Relaxed point defects in AgMg2AlSe4 (I-42m)

Each is one defect in a periodic cell, named by the atoms that it adds and removes. Nearby atoms may have rearranged, and its site needn't be the most stable one. Unless it was free, the lattice is the bulk crystal's, which may come from another functional.

As in place of one Se atom (Ag6Al6AsMg12Se23, charge +1), relaxed in r2SCAN+rVV10:
48
Lattice="2.986 -8.958 -5.6436 2.986 8.958 -5.6436 8.958 -2.986 5.6436" pbc="T T T"
Mg 8.937 -0.107 -8.573
Mg 5.864 2.972 -8.556
Mg 6.08 -2.956 -8.47
As 6.949 0.978 -7.274
Se 5.129 -0.826 -7.245
Se 10.519 -1.457 -7.129
Se 4.533 4.56 -7.099
Se 7.34 -4.523 -6.92
Al 5.943 5.897 -5.728
Al 5.939 -5.963 -5.635
Ag 9.008 -2.958 -5.576
Ag 3.021 3.053 -5.544
Al 6.11 0.159 -5.211
Se 13.284 -1.352 -4.433
Se 4.583 7.296 -4.407
Se 7.302 -7.338 -4.252
Se 10.517 1.296 -4.326
Se 7.262 4.506 -4.293
Se 4.598 -4.582 -4.218
Se 10.645 -4.546 -4.205
Se 7.427 -1.404 -4.079
Se 4.536 1.434 -4.051
Mg 8.961 -5.946 -2.908
Mg 11.983 -2.847 -2.859
Mg 5.967 -3.002 -2.751
Mg 2.948 -0.037 -2.703
Mg 9.016 0.016 -2.681
Mg 5.96 3.024 -2.654
Se 10.268 -7.614 -1.504
Se 10.315 4.33 -1.457
Se 7.633 -4.376 -1.404
Se 1.575 1.641 -1.375
Se 4.378 -1.638 -1.344
Se 10.429 -1.586 -1.297
Se 7.6 1.623 -1.294
Al 8.882 -8.997 -0.147
Al 8.994 -2.986 -0.014
Ag 5.956 0.013 0.045
Al 9.002 3.022 0.037
Ag 6.158 -5.786 0.233
Ag 11.621 -6.318 0.281
Se 10.362 -4.359 1.389
Se 7.587 -1.645 1.355
Se 10.36 1.677 1.467
Mg 8.917 -6.006 2.743
Mg 5.947 -3.045 2.734
Mg 8.96 -0.017 2.772
Ag 8.921 -3.024 5.551

As in place of one Se atom (Ag12Al12AsMg24Se47, charge -1), relaxed in r2SCAN+rVV10:
96
Lattice="-8.958 -8.958 -5.6436 8.958 -8.958 -5.6436 5.972 -5.972 11.2873" pbc="T T T"
Ag 0.002 -17.915 -11.273
Mg 0.033 -14.966 -8.433
As 1.397 -16.525 -7.054
Se -1.383 -13.308 -7.034
Se 4.593 -13.324 -6.988
Al 0.055 -17.864 -5.693
Ag 2.911 -15.017 -5.72
Ag 2.971 -20.87 -5.632
Ag -2.946 -14.951 -5.636
Al 0.004 -11.971 -5.637
Al 5.974 -11.943 -5.642
Ag 2.979 -8.977 -5.644
Se 7.355 -13.316 -4.255
Se -1.375 -10.576 -4.265
Se 4.603 -10.565 -4.25
Se -4.576 -7.37 -4.298
Se 1.368 -7.364 -4.256
Se 7.335 -7.336 -4.274
Se 4.613 -16.531 -4.245
Se 1.389 -13.313 -4.245
Mg 2.967 -17.921 -2.869
Mg -0.003 -14.95 -2.864
Mg 5.976 -14.929 -2.824
Mg -2.983 -11.957 -2.826
Mg 2.985 -11.941 -2.823
Mg 8.951 -11.904 -2.814
Mg -0.01 -8.972 -2.815
Mg 6.015 -8.968 -2.813
Mg -6 -8.931 -2.789
Mg -3.029 -5.982 -2.814
Mg 2.996 -5.989 -2.829
Se 4.338 -19.52 -1.397
Se 1.609 -16.31 -1.394
Se 7.592 -16.296 -1.384
Se -1.603 -13.572 -1.39
Se 4.357 -13.557 -1.384
Se -4.34 -10.353 -1.392
Se 7.563 -10.357 -1.35
Se 1.616 -10.33 -1.373
Se -1.621 -7.589 -1.387
Se 4.374 -7.59 -1.387
Se 1.615 -4.383 -1.4
Ag 5.959 -17.909 -0.023
Al 2.979 -14.937 -0.012
Al 8.966 -14.927 0.004
Ag -0.005 -11.95 -0.006
Ag 5.967 -11.95 0
Al -3.007 -8.962 0.006
Al 2.994 -8.952 0.004
Ag -0.011 -5.976 -0.005
Al 2.978 -2.999 -0.002
Se 7.565 -19.507 1.349
Se 4.351 -16.31 1.377
Se 10.325 -16.316 1.396
Se 1.605 -13.564 1.382
Se 7.572 -13.568 1.387
Se 10.299 -10.356 1.407
Se -1.612 -10.343 1.381
Se 4.352 -10.343 1.392
Se 1.61 -7.578 1.385
Se 7.566 -7.617 1.411
Se 4.37 -4.378 1.367
Se 1.625 -1.624 1.367
Mg 8.953 -17.957 2.826
Mg 2.987 -17.927 2.819
Mg 5.971 -14.951 2.818
Mg -0.01 -14.934 2.827
Mg 11.941 -14.931 2.822
Mg 2.979 -11.954 2.822
Mg 8.946 -11.951 2.821
Mg -2.996 -11.943 2.826
Mg -0.009 -8.958 2.815
Mg 5.968 -8.963 2.826
Mg 2.984 -5.962 2.823
Se 1.368 -16.556 4.247
Se 1.367 -10.571 4.246
Se 7.345 -16.556 4.257
Se -1.376 -13.315 4.258
Se 4.607 -13.325 4.25
Se 10.55 -13.333 4.256
Se 7.334 -10.58 4.272
Se 4.582 -7.352 4.267
Se 1.372 -4.585 4.258
Ag 2.996 -14.951 5.622
Al 11.938 -11.958 5.632
Ag 2.973 -8.968 5.646
Ag 8.955 -8.956 5.635
Al 5.965 -5.971 5.641
Al 5.964 -11.951 5.656
Al 0 -11.944 5.659
Se 4.582 -10.58 7.042
Se 10.562 -10.571 7.015
Se 7.339 -7.353 7.026
Se 4.589 -4.594 7.022
Mg 5.969 -8.966 8.47
Se 4.365 -7.58 9.899

As in place of one Se atom (Ag12Al12AsMg24Se47, atomic moments summing to 0.5 μB), relaxed in r2SCAN+rVV10:
96
Lattice="-8.958 -8.958 -5.6436 8.958 -8.958 -5.6436 5.972 -5.972 11.2873" pbc="T T T"
Se -1.599 -16.297 -9.887
Mg 0.002 -14.876 -8.435
As 1.356 -16.56 -7.025
Se -1.435 -13.297 -7.036
Se 4.607 -13.308 -7.04
Ag 2.968 -14.956 -5.722
Al -0.036 -11.943 -5.68
Al 5.981 -11.934 -5.641
Ag 2.977 -8.97 -5.642
Ag 8.957 -8.957 -5.628
Se 4.554 -16.574 -4.32
Se 1.346 -13.37 -4.321
Se 7.344 -13.323 -4.263
Se -1.373 -10.576 -4.26
Se 4.594 -10.573 -4.26
Se -4.577 -7.352 -4.282
Se 1.37 -7.357 -4.255
Se -7.341 -10.554 -4.242
Mg 5.951 -14.95 -2.861
Mg 2.967 -11.968 -2.861
Mg 2.958 -17.956 -2.829
Mg -0.031 -14.969 -2.827
Mg -2.976 -11.986 -2.848
Mg 8.956 -11.933 -2.82
Mg -5.915 -8.958 -2.788
Mg -0.003 -8.966 -2.823
Mg 5.982 -8.958 -2.82
Mg -2.984 -5.979 -2.837
Mg 2.978 -5.972 -2.816
Se 4.361 -19.531 -1.387
Se 1.61 -16.316 -1.396
Se 7.57 -16.308 -1.412
Se -1.607 -13.569 -1.382
Se 4.346 -13.569 -1.418
Se -4.336 -10.398 -1.391
Se 1.606 -10.357 -1.403
Se 7.592 -10.323 -1.377
Se -1.618 -7.59 -1.387
Se 4.355 -7.591 -1.392
Se 1.604 -4.359 -1.373
Ag 5.963 -17.907 -0.019
Al 2.978 -14.934 -0.012
Al 8.94 -14.925 -0.019
Ag 5.961 -11.95 -0.037
Ag -0.007 -11.947 -0.005
Ag 11.924 -11.947 0.01
Al -2.981 -9.004 -0.032
Al 2.987 -8.979 -0.017
Ag -0.008 -5.978 -0.002
Ag 5.973 -5.996 0.005
Al 2.977 -2.976 0.011
Al 8.959 -8.96 0.057
Se 7.578 -19.503 1.36
Se 4.353 -16.308 1.37
Se 10.321 -16.299 1.366
Se 1.601 -13.56 1.374
Se 7.56 -13.556 1.367
Se 4.353 -10.36 1.37
Se 10.305 -10.391 1.426
Se -1.615 -10.34 1.391
Se 1.607 -7.6 1.363
Se 7.529 -7.613 1.424
Se 4.349 -4.38 1.37
Mg 2.95 -17.9 2.799
Mg 8.955 -17.912 2.799
Mg -0.016 -14.927 2.817
Mg 5.962 -14.937 2.81
Mg 11.939 -14.936 2.815
Mg -2.993 -11.957 2.823
Mg 2.975 -11.956 2.819
Mg 0.001 -8.964 2.814
Mg 5.931 -8.984 2.847
Mg 2.972 -5.982 2.812
Mg 8.939 -11.986 2.853
Se 7.344 -16.548 4.25
Se 1.357 -16.534 4.255
Se -1.38 -13.322 4.263
Se 4.597 -13.325 4.255
Se 10.577 -13.343 4.281
Se 1.369 -10.573 4.253
Se 7.333 -10.583 4.268
Se 4.57 -7.351 4.269
Se 1.369 -4.6 4.25
Ag 2.991 -14.944 5.626
Al -0.004 -11.945 5.647
Ag 2.97 -8.97 5.646
Ag 8.945 -8.961 5.636
Al 5.961 -5.983 5.642
Al 5.963 -11.953 5.652
Al 11.95 -11.95 5.653
Se 4.594 -10.565 7.03
Se 10.552 -10.574 7.016
Se 7.339 -7.356 7.025
Se 4.59 -4.602 7.023
Mg 5.97 -8.96 8.472
Se 4.365 -7.575 9.906

One Se vacancy (Ag6Al6Mg12Se23, charge +2), relaxed in r2SCAN+rVV10:
47
Lattice="2.986 -8.958 -5.6436 2.986 8.958 -5.6436 8.958 -2.986 5.6436" pbc="T T T"
Mg 6.02 -3.027 -8.511
Se 7.376 -4.629 -7.113
Se 4.616 -1.354 -7.14
Se 4.57 4.522 -7.066
Se 10.512 -1.426 -7.043
Al 6.009 -5.926 -5.685
Ag 8.946 -3.12 -5.684
Ag 3.042 -2.921 -5.57
Al 5.566 -0.406 -5.269
Se 4.555 7.32 -4.374
Se 10.6 -4.565 -4.251
Se 4.757 -4.472 -4.261
Se 7.402 -1.406 -4.289
Se 13.304 -1.416 -4.345
Se 10.561 1.303 -4.264
Se 4.515 1.387 -4.269
Se 7.289 4.578 -4.274
Se 7.384 -7.194 -4.205
Mg 6.455 -9.321 -3.385
Mg 2.666 -5.478 -3.418
Mg 9.072 -5.929 -2.759
Mg 11.898 -2.905 -2.825
Mg 8.928 0.034 -2.77
Mg 6.014 2.914 -2.818
Mg 11.909 2.971 -2.824
Mg 8.95 5.91 -2.803
Mg 6.068 -2.941 -2.684
Mg 2.925 0.033 -2.723
Se 10.302 -1.592 -1.375
Se 10.303 4.304 -1.398
Se 10.38 -7.565 -1.311
Se 7.66 -4.353 -1.348
Se 4.371 -1.583 -1.347
Se 7.542 1.569 -1.318
Se 1.587 1.657 -1.323
Al 8.925 -8.989 -0.075
Al 2.962 -3.036 -0.086
Ag 11.839 0.031 -0.03
Al 8.943 2.967 0.023
Al 8.981 -2.957 0.056
Ag 5.919 0.015 0.145
Ag 6.289 -5.668 0.409
Se 10.349 -4.355 1.437
Se 7.561 -1.624 1.437
Se 10.32 1.612 1.41
Mg 8.947 0.007 2.836
Ag 8.92 -3.017 5.526

One Se vacancy (Ag6Al6Mg12Se23, charge -2), loosely relaxed in r2SCAN+rVV10:
47
Lattice="2.986 -8.958 -5.6436 2.986 8.958 -5.6436 8.958 -2.986 5.6436" pbc="T T T"
Ag 5.982 -0.05 -11.093
Mg 5.948 -2.896 -8.456
Mg 6.339 2.539 -7.842
Se 7.305 -4.545 -7.011
Se 4.436 -1.479 -6.99
Se 10.639 -1.416 -7.038
Se 4.714 4.593 -7.006
Ag 8.714 2.351 -6.382
Al 5.758 0.405 -6.012
Ag 3.038 3.013 -5.668
Al 5.955 -5.957 -5.608
Ag 8.863 -2.84 -5.595
Al 12.005 -0.053 -5.6
Al 6.013 5.991 -5.561
Ag 3.011 -3.167 -5.54
Se 7.454 -7.365 -4.389
Se 7.188 -1.146 -4.447
Se 7.439 4.454 -4.384
Se 10.526 -4.557 -4.308
Se 10.557 1.397 -4.346
Se 4.568 -4.743 -4.098
Se 13.423 -1.302 -4.12
Se 4.459 1.401 -4.126
Se 4.75 7.436 -4.072
Mg 5.985 -2.901 -2.966
Mg 8.923 -0.01 -2.958
Mg 8.97 5.897 -2.879
Mg 8.889 -5.93 -2.824
Mg 11.977 -2.982 -2.846
Mg 2.899 -0.011 -2.752
Mg 11.985 2.892 -2.822
Mg 5.92 3.031 -2.845
Mg 6.075 -8.568 -2.514
Se 7.617 1.654 -1.46
Se 10.294 -7.579 -1.408
Se 7.53 -4.294 -1.405
Se 4.361 -1.61 -1.389
Se 10.334 -1.562 -1.431
Se 10.404 4.36 -1.366
Se 1.539 1.619 -1.32
Al 8.972 -2.976 -0.055
Ag 6.069 -0.031 -0.108
Al 8.949 3.014 -0.016
Se 10.317 -4.382 1.369
Se 7.615 -1.611 1.385
Se 10.337 1.644 1.367
Mg 8.963 0.036 2.829

One Se vacancy (Ag6Al6Mg12Se23, charge +1, atomic moments summing to 0.4 μB), relaxed in r2SCAN+rVV10:
47
Lattice="2.986 -8.958 -5.6436 2.986 8.958 -5.6436 8.958 -2.986 5.6436" pbc="T T T"
Mg 5.981 -3.061 -8.495
Se 4.787 -1.188 -7.293
Se 7.385 -4.638 -7.101
Se 10.521 -1.402 -7.084
Se 4.582 4.521 -7.115
Al 6.03 -5.955 -5.68
Ag 8.941 -3.069 -5.688
Ag 3.294 -2.627 -5.505
Al 5.218 -0.743 -4.999
Se 13.244 -1.429 -4.372
Se 4.537 7.262 -4.378
Se 10.561 -4.59 -4.27
Se 4.756 -4.528 -4.265
Se 7.414 -1.387 -4.331
Se 10.547 1.304 -4.272
Se 4.526 1.423 -4.303
Se 7.292 4.574 -4.267
Se 7.38 -7.184 -4.142
Mg 6.537 -9.424 -3.538
Mg 2.646 -5.513 -3.472
Mg 11.875 -2.952 -2.827
Mg 6.037 -2.866 -2.762
Mg 2.993 0.022 -2.798
Mg 8.899 -0.007 -2.813
Mg 5.985 2.89 -2.845
Mg 11.887 2.968 -2.829
Mg 8.956 5.894 -2.788
Mg 9.08 -5.92 -2.693
Se 7.615 -4.301 -1.366
Se 10.3 -1.589 -1.382
Se 10.304 4.295 -1.368
Se 4.378 -1.558 -1.276
Se 1.623 1.607 -1.323
Se 7.538 1.556 -1.342
Se 10.455 -7.488 -1.201
Al 8.924 -8.959 -0.103
Al 2.958 -3.056 -0.096
Al 8.953 -2.929 0.049
Ag 11.876 0.023 -0.042
Al 8.925 2.942 0.028
Ag 5.943 0.063 0.203
Ag 6.293 -5.66 0.392
Se 10.287 -4.335 1.437
Se 10.302 1.569 1.398
Se 7.563 -1.602 1.478
Mg 8.953 0.017 2.91
Ag 8.93 -3.011 5.57

One Se vacancy (Ag6Al6Mg12Se23, charge -1, atomic moments summing to 0.4 μB), relaxed in r2SCAN+rVV10:
47
Lattice="2.986 -8.958 -5.6436 2.986 8.958 -5.6436 8.958 -2.986 5.6436" pbc="T T T"
Ag 5.961 -0.01 -11.191
Mg 5.996 -2.88 -8.412
Mg 6.274 2.82 -8.295
Se 10.583 -1.335 -7.12
Se 4.644 4.569 -7.106
Se 7.382 -4.533 -7.02
Se 4.734 -1.193 -6.963
Ag 7.94 1.879 -6.255
Ag 3.085 -2.902 -5.692
Al 6.011 -5.927 -5.64
Ag 8.998 -2.889 -5.637
Ag 3.042 3.048 -5.631
Al 5.97 5.938 -5.627
Al 6.131 0.22 -5.498
Se 10.394 1.414 -4.478
Se 7.403 4.422 -4.449
Se 7.431 -7.315 -4.315
Se 4.602 -4.578 -4.268
Se 10.611 -4.536 -4.247
Se 7.336 -1.425 -4.162
Se 13.365 -1.286 -4.193
Se 4.683 7.396 -4.191
Se 4.499 1.392 -4.134
Mg 8.982 0.001 -2.85
Mg 11.888 2.901 -2.936
Mg 8.961 -5.903 -2.799
Mg 12 -2.934 -2.784
Mg 5.973 3.014 -2.839
Mg 5.9 -8.665 -2.715
Mg 5.994 -3.05 -2.74
Mg 2.919 -0.023 -2.75
Se 10.364 -7.543 -1.38
Se 4.352 -1.622 -1.361
Se 10.356 -1.576 -1.354
Se 7.626 1.648 -1.393
Se 10.371 4.374 -1.418
Se 7.54 -4.442 -1.271
Se 1.589 1.643 -1.333
Ag 6.03 -0.017 -0.051
Al 8.961 -8.944 -0.017
Al 8.953 -3.002 -0.028
Al 8.99 3.029 0.004
Se 10.334 -4.378 1.378
Se 7.606 -1.61 1.393
Se 10.373 1.678 1.417
Mg 5.924 -3.053 2.713
Mg 8.976 0.03 2.822

One Mg vacancy (Ag6Al6Mg11Se24, charge -2), relaxed in r2SCAN+rVV10:
47
Lattice="2.986 -8.958 -5.6436 2.986 8.958 -5.6436 8.958 -2.986 5.6436" pbc="T T T"
Mg 5.977 -2.952 -8.475
Mg 8.889 0.074 -8.41
Se 7.215 1.426 -7.125
Se 4.723 4.544 -7.121
Se 7.348 -4.598 -7.049
Se 4.577 -1.392 -7.015
Se 10.563 -1.351 -7.047
Ag 8.958 -2.975 -5.664
Al 6.029 0.025 -5.697
Ag 8.866 2.877 -5.725
Ag 3.083 3.071 -5.735
Al 5.913 5.945 -5.687
Al 5.936 -5.919 -5.602
Ag 3.082 -3.082 -5.572
Ag 14.839 -2.891 -5.561
Al 11.972 -0.047 -5.586
Se 7.357 -7.344 -4.264
Se 4.596 1.354 -4.27
Se 10.552 1.39 -4.264
Se 7.347 4.608 -4.266
Se 4.598 7.375 -4.274
Se 4.539 -4.736 -4.17
Se 10.58 -4.585 -4.246
Se 7.334 -1.389 -4.242
Se 13.374 -1.243 -4.163
Mg 5.899 -3.061 -2.894
Mg 12.027 -2.916 -2.875
Mg 5.967 2.984 -2.858
Mg 8.947 -5.97 -2.807
Mg 2.994 -0.018 -2.829
Mg 8.976 -0.017 -2.831
Mg 12.005 2.911 -2.755
Mg 8.942 5.97 -2.817
Se 10.32 -7.583 -1.38
Se 7.558 -4.362 -1.375
Se 4.374 -1.617 -1.386
Se 10.351 -1.618 -1.369
Se 1.629 1.601 -1.39
Se 7.589 1.614 -1.392
Se 10.348 4.363 -1.385
Al 8.964 -3.004 -0.001
Ag 5.962 -0.001 -0.004
Al 8.964 2.998 0.001
Se 10.33 -4.391 1.38
Se 7.593 -1.613 1.393
Se 10.339 1.605 1.376
Mg 8.965 0.005 2.854

One Mg vacancy (Ag6Al6Mg11Se24, charge -1, atomic moments summing to 0.7 μB), relaxed in r2SCAN+rVV10:
47
Lattice="2.986 -8.958 -5.6436 2.986 8.958 -5.6436 8.958 -2.986 5.6436" pbc="T T T"
Mg 5.988 -2.964 -8.48
Mg 8.906 0.059 -8.434
Se 10.56 -1.364 -7.057
Se 4.685 4.537 -7.118
Se 7.347 -4.6 -7.046
Se 4.592 -1.388 -7.018
Se 7.289 1.441 -7.039
Ag 8.958 -2.982 -5.669
Al 6.001 0.021 -5.665
Ag 8.936 2.92 -5.661
Ag 3.055 3.075 -5.713
Al 5.913 5.947 -5.701
Al 5.942 -5.927 -5.615
Ag 3.083 -3.075 -5.581
Ag 14.83 -2.897 -5.562
Al 11.981 -0.063 -5.625
Se 7.355 -7.34 -4.266
Se 7.335 -1.395 -4.252
Se 4.576 1.365 -4.269
Se 10.559 1.354 -4.275
Se 7.331 4.6 -4.281
Se 4.59 7.377 -4.288
Se 4.534 -4.736 -4.178
Se 10.577 -4.582 -4.249
Se 13.375 -1.236 -4.154
Mg 5.903 -3.057 -2.887
Mg 12.005 -2.922 -2.871
Mg 5.961 2.979 -2.851
Mg 8.958 -5.971 -2.811
Mg 2.982 -0.017 -2.82
Mg 8.956 -0.029 -2.818
Mg 11.99 2.936 -2.779
Mg 8.939 5.97 -2.84
Se 10.336 -7.583 -1.377
Se 7.566 -4.364 -1.372
Se 4.371 -1.619 -1.389
Se 10.354 -1.612 -1.37
Se 1.614 1.598 -1.376
Se 7.587 1.617 -1.393
Se 10.34 4.377 -1.382
Al 8.97 -2.994 -0.002
Ag 5.965 0 -0.009
Al 8.958 3.001 0.002
Se 10.338 -4.392 1.368
Se 7.592 -1.612 1.383
Se 10.34 1.612 1.375
Mg 8.968 0 2.842

One Al vacancy (Ag6Al5Mg12Se24, charge -3), relaxed in r2SCAN+rVV10:
47
Lattice="2.986 -8.958 -5.6436 2.986 8.958 -5.6436 8.958 -2.986 5.6436" pbc="T T T"
Ag 5.948 -0.018 -11.187
Mg 5.873 -2.914 -8.4
Se 7.349 -4.552 -7.021
Se 10.549 -1.383 -7.041
Se 4.667 -1.292 -7.017
Se 7.272 1.291 -7.041
Se 4.594 4.568 -7.022
Al 5.966 -5.915 -5.646
Al 11.906 -0.017 -5.626
Al 5.976 5.951 -5.642
Ag 8.862 -2.896 -5.441
Ag 3.093 2.906 -5.416
Se 7.372 -7.342 -4.311
Se 10.564 -4.598 -4.298
Se 4.578 -4.545 -4.284
Se 7.279 -1.296 -4.254
Se 10.542 1.377 -4.254
Se 7.358 4.567 -4.264
Se 13.289 -1.35 -4.229
Se 4.668 1.285 -4.244
Se 4.62 7.318 -4.24
Mg 6.076 -2.93 -2.883
Mg 8.921 -0.134 -2.864
Mg 5.849 2.938 -2.879
Mg 5.915 -8.855 -2.785
Mg 3.103 -6.019 -2.775
Mg 8.952 -5.955 -2.843
Mg 11.999 -3.08 -2.755
Mg 3.05 0.099 -2.846
Mg 11.964 2.954 -2.827
Mg 8.93 5.968 -2.829
Se 10.294 -7.601 -1.396
Se 7.605 -4.373 -1.35
Se 4.35 -1.642 -1.397
Se 7.607 1.626 -1.441
Se 10.345 4.363 -1.392
Se 10.385 -1.604 -1.341
Se 1.574 1.611 -1.335
Ag 11.992 -5.887 -0.256
Ag 5.888 -6.07 -0.224
Ag 5.999 -0.007 -0.094
Al 9.012 -2.995 0.009
Al 8.944 2.97 -0.023
Se 10.357 -4.373 1.414
Se 7.589 -1.617 1.386
Se 10.325 1.607 1.36
Mg 8.969 0.01 2.828

One Al vacancy (Ag6Al5Mg12Se24, charge -2, atomic moments summing to 0.7 μB), relaxed in r2SCAN+rVV10:
47
Lattice="2.986 -8.958 -5.6436 2.986 8.958 -5.6436 8.958 -2.986 5.6436" pbc="T T T"
Ag 5.954 -0.01 -11.205
Mg 5.891 -2.897 -8.4
Mg 6.061 2.919 -8.425
Se 7.342 -4.567 -7.034
Se 10.547 -1.376 -7.036
Se 4.69 -1.271 -6.992
Se 7.295 1.288 -7.035
Se 4.595 4.554 -7.02
Al 5.962 -5.932 -5.649
Al 11.918 -0.01 -5.633
Al 5.969 5.938 -5.633
Ag 8.847 -2.904 -5.529
Ag 3.094 2.888 -5.478
Se 7.365 -7.342 -4.309
Se 4.57 -4.56 -4.284
Se 10.551 -4.577 -4.288
Se 10.552 1.392 -4.266
Se 7.359 4.555 -4.265
Se 13.287 -1.36 -4.234
Se 7.304 -1.268 -4.236
Se 4.676 1.257 -4.227
Se 4.616 7.319 -4.248
Mg 6.004 -2.911 -2.886
Mg 5.895 2.931 -2.858
Mg 5.924 -8.877 -2.805
Mg 8.943 -5.959 -2.843
Mg 12.007 -3.079 -2.754
Mg 8.953 -0.057 -2.829
Mg 3.019 0.055 -2.834
Mg 11.966 2.962 -2.822
Mg 8.929 5.961 -2.824
Se 10.304 -7.589 -1.398
Se 7.577 -4.345 -1.394
Se 4.336 -1.637 -1.381
Se 1.578 1.608 -1.353
Se 7.606 1.625 -1.401
Se 10.346 4.363 -1.386
Se 10.378 -1.613 -1.344
Ag 5.911 -6.057 -0.204
Ag 12.017 -5.896 -0.231
Ag 5.99 -0.013 -0.067
Al 8.984 -2.998 0.005
Al 8.955 2.985 -0.002
Se 10.35 -4.383 1.386
Se 7.582 -1.622 1.388
Se 10.347 1.606 1.374
Mg 8.962 0.008 2.824

One interstitial Se atom (Ag6Al6Mg12Se25, charge -2), loosely relaxed in r2SCAN+rVV10:
49
Lattice="2.986 -8.958 -5.6436 2.986 8.958 -5.6436 8.958 -2.986 5.6436" pbc="T T T"
Mg 6 3.01 -8.354
Mg 6.168 -2.903 -8.318
Mg 9.066 -0.057 -8.311
Se 10.701 -1.555 -7.05
Se 4.449 4.602 -7.1
Se 4.677 -1.373 -6.913
Se 7.388 1.348 -6.948
Se 7.479 -4.55 -6.85
Al 5.934 -5.955 -5.664
Al 12.006 -0.113 -5.637
Ag 3.218 -8.664 -5.538
Al 6.022 0.019 -5.515
Ag 8.999 2.979 -5.519
Ag 9.041 -2.841 -5.432
Se 7.148 4.75 -4.558
Se 10.579 1.178 -4.26
Se 4.556 1.403 -4.251
Se 7.218 -7.338 -4.21
Se 4.585 -4.596 -4.239
Se 10.677 -4.605 -4.236
Se 4.647 7.477 -4.192
Se 13.376 -1.374 -4.133
Se 7.399 -1.264 -4.037
Mg 5.871 3.171 -2.985
Mg 9.077 -6.089 -2.937
Mg 2.837 0.038 -2.949
Mg 6.023 -3.031 -2.791
Mg 11.744 3.006 -2.847
Mg 11.99 -3.022 -2.744
Mg 8.909 5.327 -2.655
Mg 8.818 0.188 -2.322
Se 8.255 2.738 -2.345
Se 4.192 -1.64 -1.622
Se 10.367 -7.74 -1.461
Se 7.617 -4.531 -1.468
Se 1.598 1.758 -1.54
Se 10.303 -1.722 -1.316
Se 10.701 4.439 -1
Ag 5.511 -0.081 -0.153
Ag 11.953 -6.1 -0.128
Al 2.767 -2.856 -0.15
Al 8.912 -3.174 0.026
Ag 11.824 0.017 0.015
Al 9.063 2.87 0.017
Se 7.871 0.746 0.126
Se 10.364 -4.551 1.316
Se 7.461 -2.193 1.564
Se 10.594 1.707 1.602
Mg 8.811 -0.076 2.399

One interstitial Se atom (Ag6Al6Mg12Se25, charge -1, atomic moments summing to 0.7 μB), loosely relaxed in r2SCAN+rVV10:
49
Lattice="2.986 -8.958 -5.6436 2.986 8.958 -5.6436 8.958 -2.986 5.6436" pbc="T T T"
Mg 6 2.991 -8.391
Mg 6.147 -2.892 -8.309
Mg 9.023 -0.023 -8.347
Se 4.506 4.579 -7.062
Se 10.659 -1.493 -7.041
Se 7.45 -4.543 -6.859
Se 4.654 -1.37 -6.927
Se 7.377 1.365 -6.949
Al 5.933 -5.968 -5.668
Ag 3.207 -8.725 -5.572
Ag 9.049 -2.883 -5.458
Al 6.012 0.014 -5.54
Ag 8.988 2.97 -5.509
Se 7.213 4.715 -4.465
Se 4.577 -4.604 -4.252
Se 10.604 1.233 -4.266
Se 4.545 1.373 -4.252
Se 7.251 -7.36 -4.238
Se 10.666 -4.63 -4.239
Se 13.374 -1.378 -4.184
Se 4.647 7.439 -4.212
Se 7.389 -1.303 -4.098
Mg 5.788 3.16 -2.98
Mg 9.006 -6.035 -2.907
Mg 2.858 0.038 -2.888
Mg 5.987 -3.017 -2.818
Mg 12.005 -3.028 -2.782
Mg 11.845 2.977 -2.837
Mg 8.883 5.495 -2.632
Mg 8.895 0.108 -2.504
Se 8.123 2.604 -2.265
Se 10.356 -7.677 -1.48
Se 4.244 -1.615 -1.549
Se 1.578 1.765 -1.536
Se 7.575 -4.473 -1.433
Se 10.336 -1.718 -1.353
Se 10.652 4.437 -1.103
Ag 11.932 -6.06 -0.093
Al 2.842 -2.885 -0.125
Se 7.801 0.747 -0.109
Al 9.032 -9.034 -0.015
Al 8.928 -3.118 -0.006
Ag 11.858 -0.017 0.003
Al 9.091 2.903 0.042
Ag 5.571 -0.5 0.37
Se 10.344 -4.481 1.338
Se 10.605 1.72 1.54
Se 7.51 -2.027 1.564
Mg 8.867 0.042 2.429

One interstitial Ag atom (Ag7Al6Mg12Se24, charge +1), relaxed in r2SCAN+rVV10:
49
Lattice="2.986 -8.958 -5.6436 2.986 8.958 -5.6436 8.958 -2.986 5.6436" pbc="T T T"
Mg 5.974 -2.978 -8.51
Mg 8.879 0.003 -8.441
Se 7.333 -4.612 -7.088
Se 4.629 -1.355 -7.076
Se 7.345 1.411 -7.011
Se 4.601 4.599 -7.032
Se 10.508 -1.435 -6.935
Al 5.928 -5.941 -5.722
Al 5.971 0.015 -5.658
Ag 2.998 2.987 -5.659
Al 11.945 0.01 -5.583
Ag 8.819 -3.119 -5.525
Ag 3.112 -2.846 -5.546
Se 4.595 -4.603 -4.279
Se 10.591 -4.588 -4.263
Se 7.347 -1.353 -4.267
Se 13.343 -1.372 -4.264
Se 4.584 1.366 -4.278
Se 10.557 1.391 -4.255
Se 7.344 4.597 -4.262
Se 4.607 7.351 -4.274
Se 7.287 -7.276 -4.242
Ag 8.957 -8.958 -3.003
Mg 5.971 -2.975 -2.858
Mg 2.99 -0.011 -2.85
Mg 5.971 2.967 -2.86
Mg 2.987 -5.959 -2.818
Mg 8.967 -5.89 -2.811
Mg 11.96 -2.966 -2.833
Mg 8.958 0.004 -2.823
Mg 11.949 2.977 -2.814
Mg 8.957 5.892 -2.798
Se 7.551 -4.348 -1.391
Se 4.354 -1.626 -1.413
Se 10.349 -1.599 -1.403
Se 1.607 1.563 -1.385
Se 7.581 1.619 -1.4
Se 10.349 4.339 -1.367
Se 10.397 -7.515 -1.301
Al 8.998 -3.013 -0.071
Ag 5.943 0.013 -0.132
Ag 5.972 -5.961 0.009
Al 2.99 -2.988 -0.006
Al 8.96 2.973 -0.001
Ag 11.934 5.954 0.007
Se 10.315 -4.365 1.376
Se 7.632 -1.671 1.392
Se 10.337 1.601 1.371
Mg 9.03 -0.004 2.831
